Relaxed structures: Pnnm RuP2(001) on I-42d CuGaS2(101)

2 cells of RuP2(001) on 2 of CuGaS2(101), with [100] along [010]; the film is strained by +3.9% and −0.4% in the plane and −1.2% along its normal. The learned potential PET-MAD placed the film on the substrate, for up to three pairs of terminations. DFT then relaxed up to 6 Å on each side of the interface, with the rest of the substrate held and the rest of the film rigid, and the same atoms of each slab alone.

The interface (20 Cu, 20 Ga, 64 P, 32 Ru and 40 S atoms), relaxed in r2SCAN+rVV10:
176
Lattice="5.3055 0 0 0 11.7306 0 0 0 60.48" pbc="T T F"
S 3.98 5.031 7.504
S 1.327 10.896 7.504
S 1.266 2.735 8.491
S 3.919 8.601 8.491
Ga 2.272 0.771 8.63
Ga 4.925 6.636 8.63
Ga 2.645 4.394 9.184
Ga 5.298 10.259 9.184
S 4.054 0.371 9.912
S 1.401 6.236 9.912
Cu 0.099 2.175 10.373
Cu 2.752 8.04 10.373
S 3.967 3.873 11.014
S 1.314 9.738 11.014
Cu 5.272 5.646 11.595
Cu 2.62 11.511 11.595
S 1.327 1.569 12.207
S 3.98 7.435 12.207
Ga 2.653 3.332 12.796
Ga 0 9.197 12.796
S 1.324 5.098 13.388
S 3.977 10.964 13.388
Ga 0 0.999 13.979
Ga 2.653 6.865 13.979
S 3.979 2.767 14.573
S 1.326 8.632 14.573
Cu 0 4.532 15.162
Cu 2.653 10.397 15.162
S 1.329 0.433 15.754
S 3.982 6.298 15.754
Cu 2.653 2.199 16.345
Cu 0 8.065 16.345
S 1.326 3.964 16.934
S 3.979 9.83 16.934
Ga 2.653 5.732 17.528
Ga 0 11.597 17.528
S 3.977 1.633 18.119
S 1.324 7.498 18.119
Ga 0 3.399 18.711
Ga 2.653 9.264 18.711
S 3.979 5.166 19.305
S 1.326 11.032 19.305
Cu 2.653 1.066 19.894
Cu 0 6.931 19.894
S 1.329 2.832 20.485
S 3.982 8.698 20.485
Cu 2.653 4.599 21.077
Cu 0 10.464 21.077
S 3.979 0.499 21.666
S 1.326 6.364 21.666
Ga 0 2.266 22.26
Ga 2.653 8.131 22.26
S 3.977 4.032 22.851
S 1.324 9.898 22.851
Ga 0 5.798 23.443
Ga 2.653 11.664 23.443
S 1.326 1.701 24.037
S 3.979 7.566 24.037
Cu 2.653 3.466 24.626
Cu 0 9.331 24.626
S 1.353 5.248 25.195
S 3.991 11.088 25.205
Cu 0.037 1.093 25.825
Cu 2.661 7.021 25.839
S 4.018 2.879 26.33
S 1.289 8.758 26.429
Ga 0.012 4.652 26.939
Ga 2.678 10.49 26.972
S 1.35 0.503 27.591
S 4.032 6.435 27.582
Ga 2.719 2.265 28.102
Ga 0.015 8.214 28.287
S 1.442 4.094 28.654
S 3.914 9.968 28.814
Cu 2.432 6.075 29.056
Cu 0.373 11.485 29.554
S 4.144 1.54 29.673
S 1.271 7.646 30.067
Cu 5.235 3.474 30.156
Cu 2.352 9.781 30.561
P 0.548 10.812 31.705
Ru 4.963 1.326 31.888
P 0.457 4.912 31.912
Ru 5.029 7.165 31.88
P 4.189 9.302 31.91
P 4.16 3.531 32.138
P 3.239 0.539 33.184
P 1.442 1.99 33.224
P 3.209 6.403 33.193
P 1.43 7.863 33.23
Ru 2.329 10.072 33.207
Ru 2.29 4.196 33.29
Ru 4.984 1.248 34.696
P 4.103 3.451 34.728
P 0.538 4.931 34.707
Ru 4.968 7.12 34.691
P 4.118 9.325 34.662
P 0.562 10.793 34.66
P 3.205 0.522 36.089
P 1.457 1.985 36.099
Ru 2.329 4.189 36.105
P 3.194 6.391 36.098
P 1.451 7.857 36.09
Ru 2.334 10.058 36.083
Ru 4.978 1.258 37.525
P 4.112 3.466 37.525
P 0.547 4.914 37.525
Ru 4.978 7.123 37.525
P 4.112 9.332 37.525
P 0.547 10.779 37.525
P 3.198 0.531 38.952
P 1.457 1.979 38.953
Ru 2.332 4.189 38.951
P 3.198 6.396 38.952
P 1.457 7.844 38.953
Ru 2.332 10.054 38.951
Ru 4.978 1.258 40.379
P 4.112 3.466 40.379
P 0.547 4.914 40.379
Ru 4.978 7.123 40.379
P 4.112 9.332 40.379
P 0.547 10.779 40.379
P 3.198 0.531 41.806
P 1.457 1.979 41.807
Ru 2.332 4.189 41.805
P 3.198 6.396 41.806
P 1.457 7.844 41.807
Ru 2.332 10.054 41.805
Ru 4.978 1.258 43.232
P 4.112 3.466 43.232
P 0.547 4.914 43.232
Ru 4.978 7.123 43.232
P 4.112 9.332 43.232
P 0.547 10.779 43.232
P 3.198 0.531 44.66
P 1.457 1.979 44.66
Ru 2.332 4.189 44.658
P 3.198 6.396 44.66
P 1.457 7.844 44.66
Ru 2.332 10.054 44.658
Ru 4.978 1.258 46.086
P 4.112 3.466 46.086
P 0.547 4.914 46.086
Ru 4.978 7.123 46.086
P 4.112 9.332 46.086
P 0.547 10.779 46.086
P 3.198 0.531 47.513
P 1.457 1.979 47.514
Ru 2.332 4.189 47.512
P 3.198 6.396 47.513
P 1.457 7.844 47.514
Ru 2.332 10.054 47.512
Ru 4.982 1.256 48.948
P 4.111 3.464 48.93
P 0.549 4.912 48.929
Ru 4.982 7.121 48.948
P 4.111 9.329 48.93
P 0.549 10.777 48.929
P 3.189 0.511 50.348
P 1.474 1.995 50.348
Ru 2.332 4.187 50.325
P 3.189 6.376 50.348
P 1.474 7.86 50.348
Ru 2.332 10.052 50.325
Ru 4.983 1.254 51.741
Ru 4.983 7.119 51.741
P 4.116 3.46 51.795
P 0.547 4.914 51.791
P 4.116 9.325 51.795
P 0.547 10.779 51.791
P 3.135 0.501 52.983
P 1.529 2.007 52.991
Ru 2.328 4.188 53.033
P 3.135 6.366 52.983
P 1.529 7.873 52.991
Ru 2.328 10.053 53.033

The strained slab of Pnnm RuP2(001) alone (64 P and 32 Ru atoms), relaxed in r2SCAN+rVV10:
96
Lattice="5.3055 0 0 0 11.7306 0 0 0 34.56" pbc="T T F"
Ru 4.991 1.238 6.682
P 4.199 3.412 6.676
P 0.48 4.931 6.676
Ru 4.991 7.104 6.682
P 4.199 9.277 6.676
P 0.48 10.797 6.676
P 3.244 0.497 7.974
P 1.432 1.98 7.974
Ru 2.339 4.171 7.998
P 3.244 6.362 7.975
P 1.432 7.845 7.974
Ru 2.339 10.036 7.998
P 4.117 3.436 9.426
P 0.56 4.906 9.425
P 4.117 9.301 9.426
P 0.56 10.772 9.425
Ru 4.991 1.238 9.46
Ru 4.991 7.104 9.46
Ru 2.338 4.171 10.848
Ru 2.338 10.037 10.848
P 3.211 0.503 10.861
P 1.465 1.974 10.862
P 3.211 6.369 10.861
P 1.465 7.839 10.862
Ru 4.989 1.239 12.286
P 4.122 3.447 12.286
P 0.557 4.895 12.286
Ru 4.989 7.104 12.286
P 4.122 9.312 12.286
P 0.557 10.76 12.286
P 3.209 0.511 13.713
P 1.468 1.959 13.714
Ru 2.342 4.17 13.712
P 3.209 6.377 13.713
P 1.468 7.825 13.714
Ru 2.342 10.035 13.712
Ru 4.989 1.239 15.14
P 4.122 3.447 15.14
P 0.557 4.895 15.139
Ru 4.989 7.104 15.14
P 4.122 9.312 15.14
P 0.557 10.76 15.139
P 3.209 0.511 16.567
P 1.468 1.959 16.567
Ru 2.342 4.17 16.566
P 3.209 6.377 16.567
P 1.468 7.825 16.567
Ru 2.342 10.035 16.566
Ru 4.989 1.239 17.993
P 4.122 3.447 17.993
P 0.557 4.895 17.993
Ru 4.989 7.104 17.993
P 4.122 9.312 17.993
P 0.557 10.76 17.993
P 3.209 0.511 19.421
P 1.468 1.959 19.421
Ru 2.342 4.17 19.419
P 3.209 6.377 19.421
P 1.468 7.825 19.421
Ru 2.342 10.035 19.419
Ru 4.989 1.239 20.847
P 4.122 3.447 20.847
P 0.557 4.895 20.847
Ru 4.989 7.104 20.847
P 4.122 9.312 20.847
P 0.557 10.76 20.847
P 3.209 0.511 22.274
P 1.468 1.959 22.275
Ru 2.342 4.17 22.273
P 3.209 6.377 22.274
P 1.468 7.825 22.275
Ru 2.342 10.035 22.273
Ru 4.992 1.237 23.709
P 4.121 3.444 23.691
P 0.559 4.892 23.69
Ru 4.992 7.102 23.709
P 4.121 9.31 23.691
P 0.559 10.758 23.69
P 3.199 0.492 25.109
P 1.485 1.975 25.109
Ru 2.343 4.167 25.085
P 3.199 6.357 25.109
P 1.485 7.841 25.109
Ru 2.343 10.033 25.085
Ru 4.994 1.234 26.502
Ru 4.994 7.1 26.502
P 4.127 3.441 26.556
P 0.558 4.895 26.552
P 4.127 9.306 26.556
P 0.558 10.76 26.552
P 3.146 0.482 27.744
P 3.146 6.347 27.744
P 1.54 1.988 27.752
Ru 2.338 4.169 27.794
P 1.54 7.853 27.752
Ru 2.338 10.034 27.794

The interface (20 Cu, 20 Ga, 64 P, 32 Ru and 40 S atoms), relaxed in r2SCAN+rVV10:
176
Lattice="5.3055 0 0 0 11.7306 0 0 0 60.48" pbc="T T F"
S 3.659 1.563 7.451
S 1.006 7.428 7.451
Cu 5.232 0.267 8.005
Cu 2.58 6.132 8.005
Cu 5.001 2.854 8.657
Cu 2.348 8.719 8.657
S 4.074 4.95 8.957
S 1.421 10.816 8.957
Ga 2.738 0.956 9.408
Ga 0.085 6.821 9.408
S 1.361 2.685 10.114
S 4.013 8.55 10.114
Ga 2.645 4.486 10.703
Ga 5.298 10.351 10.703
S 3.971 0.38 11.287
S 1.318 6.245 11.287
Cu 0.001 2.138 11.865
Cu 2.654 8.004 11.865
S 3.982 3.899 12.464
S 1.329 9.764 12.464
Cu 0 5.665 13.056
Cu 2.653 11.53 13.056
S 1.326 1.565 13.645
S 3.979 7.43 13.645
Ga 2.653 3.332 14.239
Ga 0 9.197 14.239
S 1.324 5.098 14.83
S 3.977 10.964 14.83
Ga 0 0.999 15.421
Ga 2.653 6.865 15.421
S 3.979 2.767 16.015
S 1.326 8.632 16.015
Cu 0 4.532 16.604
Cu 2.653 10.397 16.604
S 1.329 0.433 17.196
S 3.982 6.298 17.196
Cu 2.653 2.199 17.787
Cu 0 8.065 17.787
S 1.326 3.964 18.377
S 3.979 9.83 18.377
Ga 2.653 5.732 18.97
Ga 0 11.597 18.97
S 3.977 1.633 19.562
S 1.324 7.498 19.562
Ga 0 3.399 20.153
Ga 2.653 9.264 20.153
S 3.979 5.166 20.747
S 1.326 11.032 20.747
Cu 2.653 1.066 21.336
Cu 0 6.931 21.336
S 1.329 2.832 21.928
S 3.982 8.698 21.928
Cu 2.653 4.599 22.519
Cu 0 10.464 22.519
S 3.979 0.499 23.109
S 1.326 6.364 23.109
Ga 0 2.266 23.702
Ga 2.653 8.131 23.702
S 3.977 4.032 24.294
S 1.324 9.898 24.294
Ga 5.302 5.799 24.87
Ga 2.658 11.666 24.882
S 1.305 1.674 25.496
S 3.999 7.572 25.477
Cu 2.64 3.437 26.041
Cu 0.037 9.333 26.12
S 1.321 5.209 26.61
S 3.98 11.106 26.653
Cu 2.696 6.923 27.231
Cu 0.047 1.113 27.343
S 3.93 2.853 27.82
S 1.41 8.703 27.847
Ga 5.256 4.616 28.344
Ga 2.592 10.599 28.417
S 3.904 6.29 29.047
S 1.364 0.645 29.159
Ga 0.106 7.919 29.585
Ga 2.716 2.427 29.751
S 4.326 10.004 29.822
S 1.31 4.288 30.11
P 3.982 2.55 31.736
Ru 4.881 4.752 31.839
P 0.365 7.022 31.782
P 0.326 1.01 31.899
Ru 4.779 10.591 32.006
P 3.977 8.398 32.245
P 1.243 4.002 33.194
P 3.047 5.468 33.158
Ru 2.135 1.795 33.258
Ru 2.118 7.683 33.296
P 1.253 9.896 33.314
P 3.045 11.358 33.288
P 0.346 1.095 34.707
P 3.897 2.552 34.666
Ru 4.778 4.752 34.681
P 0.367 6.923 34.711
P 3.964 8.424 34.77
Ru 4.802 10.625 34.783
Ru 2.127 1.819 36.121
P 1.259 4.014 36.102
P 3.014 5.47 36.108
Ru 2.161 7.675 36.122
P 1.282 9.882 36.149
P 3.011 11.357 36.145
P 0.361 1.086 37.56
P 3.926 2.534 37.56
Ru 4.793 4.742 37.56
P 0.361 6.951 37.56
P 3.926 8.399 37.56
Ru 4.793 10.607 37.56
Ru 2.146 1.811 38.986
P 1.272 4.021 38.988
P 3.013 5.469 38.987
Ru 2.146 7.676 38.986
P 1.272 9.887 38.988
P 3.013 11.335 38.987
P 0.361 1.086 40.414
P 3.926 2.534 40.414
Ru 4.793 4.742 40.414
P 0.361 6.951 40.414
P 3.926 8.399 40.414
Ru 4.793 10.607 40.414
Ru 2.146 1.811 41.84
P 1.272 4.021 41.842
P 3.013 5.469 41.841
Ru 2.146 7.676 41.84
P 1.272 9.887 41.842
P 3.013 11.335 41.841
P 0.361 1.086 43.267
P 3.926 2.534 43.267
Ru 4.793 4.742 43.268
P 0.361 6.951 43.267
P 3.926 8.399 43.267
Ru 4.793 10.607 43.268
Ru 2.146 1.811 44.693
P 1.272 4.021 44.695
P 3.013 5.469 44.695
Ru 2.146 7.676 44.693
P 1.272 9.887 44.695
P 3.013 11.335 44.695
P 0.361 1.086 46.121
P 3.926 2.534 46.121
Ru 4.793 4.742 46.121
P 0.361 6.951 46.121
P 3.926 8.399 46.121
Ru 4.793 10.607 46.121
Ru 2.146 1.811 47.547
P 1.272 4.021 47.549
P 3.013 5.469 47.548
Ru 2.146 7.676 47.547
P 1.272 9.887 47.549
P 3.013 11.335 47.548
P 0.363 1.088 48.964
P 3.925 2.536 48.965
Ru 4.796 4.744 48.983
P 0.363 6.954 48.964
P 3.925 8.402 48.965
Ru 4.796 10.609 48.983
Ru 2.147 1.813 50.36
P 1.289 4.005 50.383
P 3.003 5.489 50.383
Ru 2.147 7.679 50.36
P 1.289 9.871 50.383
P 3.003 11.354 50.383
P 0.362 1.086 51.827
P 3.93 2.54 51.83
Ru 4.798 4.746 51.776
P 0.362 6.951 51.827
P 3.93 8.405 51.83
Ru 4.798 10.611 51.776
P 1.343 3.993 53.026
P 2.949 5.499 53.018
P 1.343 9.858 53.026
P 2.949 11.364 53.018
Ru 2.142 1.812 53.068
Ru 2.142 7.677 53.068
